Relaxed structures: I-4 ZnGa2S4(100) on F-43m ZnS(100)

1 cell of ZnGa2S4(100) on 4 of ZnS(100), with [010] along [001]; the film is strained by +3.9% and +1.7% in the plane and −3.1% along its normal. The learned potential PET-MAD placed the film on the substrate, for up to three pairs of terminations. DFT then relaxed up to 6 Å on each side of the interface, with the rest of the substrate held and the rest of the film rigid, and the same atoms of each slab alone.

The strained slab of I-4 ZnGa2S4(100) alone (14 Ga, 28 S and 7 Zn atoms), relaxed in r2SCAN+rVV10:
49
Lattice="3.7975 3.7975 0 -7.595 7.595 0 0 0 32" pbc="T T F"
S -1.942 3.768 6.865
S 1.94 3.804 6.993
Ga -1.921 1.968 8.093
Zn -1.785 5.146 8.561
Ga 1.789 2.455 8.671
S -3.842 5.697 9.549
S -3.787 9.423 9.501
S -0.088 1.88 9.657
S 0.106 5.704 9.669
Zn -7.509 7.532 10.912
Ga -3.792 7.566 10.875
Ga -0.048 7.611 10.883
S -1.89 3.769 12.107
S 1.867 3.79 12.137
S -5.626 7.548 12.249
S -1.919 7.662 12.193
Ga -1.889 1.897 13.438
Ga 1.894 1.914 13.441
Zn -1.874 5.677 13.445
S 0.004 1.951 14.742
S -3.855 5.699 14.694
S -3.758 9.46 14.658
S 0.045 5.671 14.782
Ga -3.803 3.813 15.998
Zn -7.57 7.576 16.002
Ga -3.788 7.593 15.995
S -1.859 3.764 17.215
S 1.841 3.8 17.251
S -5.651 7.57 17.339
S -1.895 7.647 17.299
Ga -1.889 1.897 18.552
Ga 1.894 1.914 18.556
Zn -1.874 5.677 18.559
S -3.742 9.434 19.748
S -3.857 5.722 19.809
S 0.013 1.937 19.858
S 0.037 5.691 19.893
Ga -3.804 3.849 21.113
Ga -3.76 7.599 21.123
Zn -3.728 11.317 21.083
S -1.897 3.698 22.328
S 1.92 3.889 22.337
S -1.891 7.648 22.449
S -5.622 7.581 22.495
Ga 1.345 2.002 23.322
Zn -1.343 5.598 23.432
Ga 1.837 5.719 23.889
S -0.001 1.863 25.006
S 0.039 5.734 25.125

The interface (14 Ga, 56 S and 35 Zn atoms), relaxed in r2SCAN+rVV10:
105
Lattice="3.7975 3.7975 0 -7.595 7.595 0 0 0 50.4" pbc="T T F"
Zn 1.893 1.901 6.729
Zn -1.904 5.698 6.729
S -0.215 1.901 6.929
S -4.012 5.699 6.929
S 0.205 5.699 6.925
S -3.593 9.496 6.925
Zn -0.002 0.001 8.316
Zn -3.799 3.799 8.316
Zn -0.002 3.801 8.315
Zn -3.8 7.598 8.315
S -1.901 3.815 9.668
S 1.896 3.783 9.666
S -5.698 7.613 9.668
S -1.901 7.58 9.666
Zn -1.898 1.899 11.006
Zn 1.899 1.901 11.027
Zn -5.696 5.696 11.006
Zn -1.898 5.698 11.027
S 0 1.899 12.349
S -3.798 5.696 12.349
S 0 5.696 12.349
S -3.798 9.494 12.349
Zn 0 0 13.692
Zn -3.798 3.798 13.692
Zn 0 3.798 13.692
Zn -3.798 7.595 13.692
S -1.899 3.797 15.035
S 1.899 3.797 15.035
S -5.696 7.595 15.035
S -1.899 7.595 15.035
Zn -1.899 1.899 16.377
Zn 1.899 1.899 16.377
Zn -5.696 5.696 16.377
Zn -1.899 5.696 16.377
S 0 1.899 17.72
S -3.798 5.696 17.72
S 0 5.696 17.72
S -3.798 9.494 17.72
Zn -3.797 3.8 19.071
Zn -0.002 3.798 19.052
Zn -7.592 7.592 19.071
Zn -3.797 7.595 19.062
S -1.884 3.822 20.414
S 1.882 3.779 20.409
S -5.688 7.567 20.399
S -1.903 7.612 20.4
Zn -1.899 1.901 21.73
Zn -1.922 5.753 21.774
Zn -5.669 9.439 21.757
Zn -1.896 9.483 21.802
S -0.015 1.685 23.138
S -3.778 5.532 23.146
S -3.811 9.655 23.124
Zn 0.007 3.797 23.24
S 0.017 5.912 23.156
Zn -3.892 7.598 23.896
S -5.783 7.629 25.474
S -1.8 7.657 25.517
Ga -5.674 5.791 26.667
Ga -1.983 6.234 27.15
Zn -5.541 9.085 27.103
S 0.044 5.664 28.005
S -0.022 1.962 28.069
S -3.845 5.704 28.191
S -3.653 9.563 28.221
Ga -0.012 0.089 29.417
Zn -3.69 3.752 29.437
Ga 0.032 3.825 29.397
S -5.652 7.62 30.634
S 1.905 3.917 30.717
S -1.905 7.635 30.663
S -1.8 3.801 30.772
Ga -5.66 5.744 31.965
Ga -1.877 5.762 31.968
Zn -5.645 9.524 31.972
S -0.031 1.951 33.221
S 0.066 5.713 33.185
S -3.767 5.798 33.269
S -3.726 9.518 33.309
Ga 0.022 0.066 34.525
Zn -3.746 3.828 34.529
Ga 0.036 3.845 34.522
S -5.63 7.611 35.742
S 1.929 3.9 35.826
S -1.93 7.647 35.778
S -1.827 3.822 35.866
Ga -5.66 5.744 37.079
Ga -1.877 5.762 37.082
Zn -5.645 9.524 37.086
S -0.033 1.975 38.336
S 0.082 5.687 38.275
S -3.758 5.784 38.385
S -3.734 9.538 38.419
Ga 0.02 0.101 39.64
Zn -3.702 3.772 39.61
Ga 0.064 3.852 39.65
S -5.668 7.545 40.855
S -1.851 7.736 40.864
S -1.798 3.834 41.022
S 1.934 3.9 40.976
Ga -2.426 5.849 41.849
Zn -5.113 9.446 41.959
Ga -5.731 5.769 42.416
S -3.772 5.71 43.533
S -3.732 9.581 43.651
